Relaxed crystal structures

Nb3Re (Pm-3n), relaxed in r2SCAN:
{"group": "Pm-3n", "cell": {"a": 5.171}, "sites": [["Nb", "6c", 0.25, 0, 0.5], ["Re", "2a", 0, 0, 0]]}

Nb3Au (Pm-3m), relaxed in r2SCAN:
{"group": "Pm-3m", "cell": {"a": 4.136}, "sites": [["Nb", "3c", 0, 0.5, 0.5], ["Au", "1a", 0, 0, 0]]}
